Relaxed point defects in VAl2Li2O5 (P-1)

Each is one defect in a periodic cell, named by the atoms that it adds and removes. Nearby atoms may have rearranged, and its site needn't be the most stable one. Unless it was free, the lattice is the bulk crystal's, which may come from another functional.

One V vacancy (Al24Li24O60V11, net moment 1 μB), relaxed in r2SCAN+U:
119
Lattice="-7.3921 -3.6024 6.2609 -4.2068 7.4284 6.2197 -17.4491 12.9058 6.2846" pbc="T T T"
Li -4.154 1.259 2.581
O -3.276 -0.565 2.995
O -6.639 4.937 3.037
Al -5.819 3.32 3.715
O -9.121 4.216 4.309
O -4.2 4.209 4.284
O -8.268 7.269 4.337
O -4.953 1.759 4.388
Li -7.497 5.424 4.929
Al -8.283 2.596 4.988
Al -11.624 8.103 4.987
O -6.63 3.559 5.445
O -7.539 1.05 5.72
O -10.957 6.477 5.727
O -5.929 6.501 5.72
V -5.816 1.845 6.23
V -5.003 4.671 6.23
V -9.155 7.405 6.241
V -9.956 4.655 6.256
V -14.094 7.414 6.284
V -13.292 10.163 6.269
O -7.353 8.334 6.746
O -8.953 2.834 6.784
O -12.292 8.342 6.798
O -9.854 0.193 7.094
O -13.223 5.721 7.135
O -8.26 5.71 7.078
O -11.623 11.226 7.113
O -16.618 11.26 7.08
Li -8.944 -1.543 7.461
Al -8.251 1.163 7.505
Al -11.625 6.715 7.538
Al -6.691 6.74 7.507
Al -14.965 12.223 7.537
Li -12.418 3.918 7.61
Li -7.508 3.91 7.583
Li -15.751 9.395 7.595
Li -10.825 9.396 7.591
O -10.025 7.542 8.143
O -18.296 13.06 8.137
O -11.622 2.016 8.174
O -10.772 5.085 8.199
O -14.98 7.55 8.188
O -19.049 10.61 8.241
O -14.128 10.603 8.216
O -9.168 10.601 8.202
Li -16.662 14.306 8.733
Al -10.714 0.476 8.784
Li -14.931 3.194 8.816
Li -9.945 3.192 8.802
Al -14.069 5.991 8.809
Al -9.134 5.99 8.768
Li -13.294 8.691 8.843
Al -17.429 11.499 8.81
Al -12.48 11.506 8.779
Li -18.243 8.679 8.877
O -9.107 1.365 9.25
O -17.397 6.835 9.29
O -12.439 6.852 9.286
O -15.797 12.338 9.254
O -13.244 4.381 9.496
O -16.609 9.882 9.488
O -11.658 9.909 9.491
O -19.972 15.384 9.53
Li -12.397 2.537 9.909
Li -19.095 13.56 9.944
Li -14.161 13.556 9.902
Al -16.572 5.225 9.977
Al -11.596 5.277 10.01
Li -10.794 7.941 10.012
Li -15.709 8.022 9.969
Al -19.927 10.741 10.002
Al -14.976 10.741 9.966
Al -18.322 16.257 9.977
O -9.957 6.112 10.447
O -14.932 6.119 10.545
O -18.287 11.646 10.543
O -10.751 3.685 10.635
O -19.869 6.131 10.587
O -19.019 9.2 10.612
O -14.078 9.201 10.584
O -17.43 14.706 10.601
Al -14.074 4.504 11.206
Li -18.222 7.298 11.176
Al -17.417 10.014 11.234
Li -16.631 12.851 11.153
Al -20.764 15.507 11.238
Li -19.947 18.337 11.161
Li -13.143 7.277 11.267
Al -22.39 10.053 11.281
Li -21.697 12.76 11.325
O -15.833 11.021 11.632
O -12.493 5.425 11.673
O -17.418 5.495 11.651
O -20.787 11.023 11.692
O -19.195 16.537 11.667
O -21.688 8.382 12.002
O -16.752 8.386 11.976
O -20.103 13.913 11.999
V -15.747 6.558 12.497
V -19.897 9.319 12.517
V -14.951 9.326 12.488
V -19.1 12.087 12.508
V -24.825 9.371 12.556
O -18.095 10.259 13.029
O -21.526 15.747 13.025
O -23.102 10.167 13.066
O -22.355 13.22 13.333
Li -21.705 11.368 13.738
Al -17.43 8.631 13.772
Al -20.774 14.141 13.8
O -20.77 9.444 14.422
O -24.097 14.96 14.37
O -19.915 12.525 14.46
O -24.891 12.533 14.559
Al -23.251 13.368 14.995
O -22.408 11.792 15.72
O -25.74 17.28 15.755
Li -24.902 15.453 16.203
